Relaxed structures: I222 Ag2BaSnSe4(001) on Pmc21 ScAlN2(110) [wurtzite (10-10)]

2 cells of Ag2BaSnSe4(001) on 3 of ScAlN2(110), with [100] along [1-10]; the film is strained by −1.0% and −5.0% in the plane and +4.2% along its normal. The learned potential PET-MAD placed the film on the substrate, for up to three pairs of terminations. DFT then relaxed up to 6 Å on each side of the interface, with the rest of the substrate held and the rest of the film rigid, and the same atoms of each slab alone.

The strained slab of I222 Ag2BaSnSe4(001) alone (24 Ag, 12 Ba, 48 Se and 12 Sn atoms), relaxed in r2SCAN+rVV10:
96
Lattice="0 6.7844 0 -14.8017 0 0 0 0 38.4" pbc="T T F"
Se -13.979 1.64 6.77
Se -6.578 1.64 6.773
Se -10.877 5.504 6.773
Se -3.476 5.504 6.774
Ag -12.429 3.572 6.923
Ag -5.028 3.572 6.923
Sn -12.428 0.182 8.136
Sn -5.026 0.182 8.138
Ba -8.725 3.576 8.485
Ba -1.323 3.574 8.485
Se -10.942 1.511 9.734
Se -3.54 1.51 9.736
Se -13.91 5.639 9.737
Se -6.509 5.639 9.74
Ag -12.423 3.577 9.898
Ag -5.023 3.576 9.895
Ag -8.73 0.187 11.111
Ag -1.326 0.185 11.114
Se -14.601 2.208 11.202
Se -7.201 2.207 11.202
Se -10.249 4.943 11.203
Se -2.847 4.943 11.202
Ba -12.426 0.183 12.678
Ba -5.026 0.183 12.678
Sn -8.723 3.576 12.67
Sn -1.322 3.576 12.67
Ag -8.727 0.184 14.178
Ag -1.326 0.184 14.178
Se -10.232 2.215 14.168
Se -2.832 2.215 14.168
Se -14.617 4.94 14.167
Se -7.217 4.94 14.167
Se -13.939 1.552 15.533
Se -6.538 1.552 15.533
Ag -12.43 3.576 15.516
Ag -5.029 3.576 15.516
Se -10.915 5.596 15.531
Se -3.514 5.596 15.531
Sn -12.424 0.184 17.022
Sn -5.023 0.184 17.022
Ba -8.726 3.575 17.029
Ba -1.325 3.575 17.029
Se -10.917 1.548 18.519
Se -3.516 1.548 18.519
Ag -12.427 3.576 18.53
Ag -5.027 3.576 18.53
Se -13.933 5.607 18.52
Se -6.532 5.607 18.52
Ag -8.729 0.184 19.868
Ag -1.328 0.184 19.868
Se -14.615 2.204 19.883
Se -7.214 2.204 19.883
Se -10.239 4.944 19.885
Se -2.838 4.944 19.885
Ba -12.426 0.183 21.381
Ba -5.026 0.183 21.381
Sn -8.723 3.576 21.374
Sn -1.322 3.576 21.374
Ag -8.727 0.184 22.882
Ag -1.326 0.184 22.882
Se -10.232 2.215 22.872
Se -2.832 2.215 22.872
Se -14.617 4.94 22.871
Se -7.217 4.94 22.871
Se -13.939 1.552 24.237
Se -6.538 1.552 24.237
Ag -12.43 3.576 24.22
Ag -5.029 3.576 24.22
Se -10.915 5.596 24.235
Se -3.514 5.596 24.235
Sn -12.424 0.184 25.726
Sn -5.023 0.184 25.726
Ba -8.726 3.575 25.733
Ba -1.325 3.575 25.733
Se -10.901 1.55 27.203
Se -3.5 1.55 27.203
Se -13.949 5.603 27.202
Se -6.548 5.603 27.202
Ag -12.423 3.578 27.253
Ag -5.022 3.578 27.253
Ag -8.726 0.185 28.518
Ag -1.325 0.185 28.518
Se -14.64 2.258 28.644
Se -7.239 2.258 28.644
Se -10.214 4.898 28.646
Se -2.814 4.898 28.646
Ba -12.428 0.184 29.902
Ba -5.027 0.184 29.902
Sn -8.725 3.578 30.257
Sn -1.324 3.578 30.257
Ag -8.73 0.192 31.497
Ag -1.33 0.192 31.497
Se -10.283 2.126 31.629
Se -2.882 2.126 31.629
Se -14.576 5.045 31.62
Se -7.176 5.045 31.62
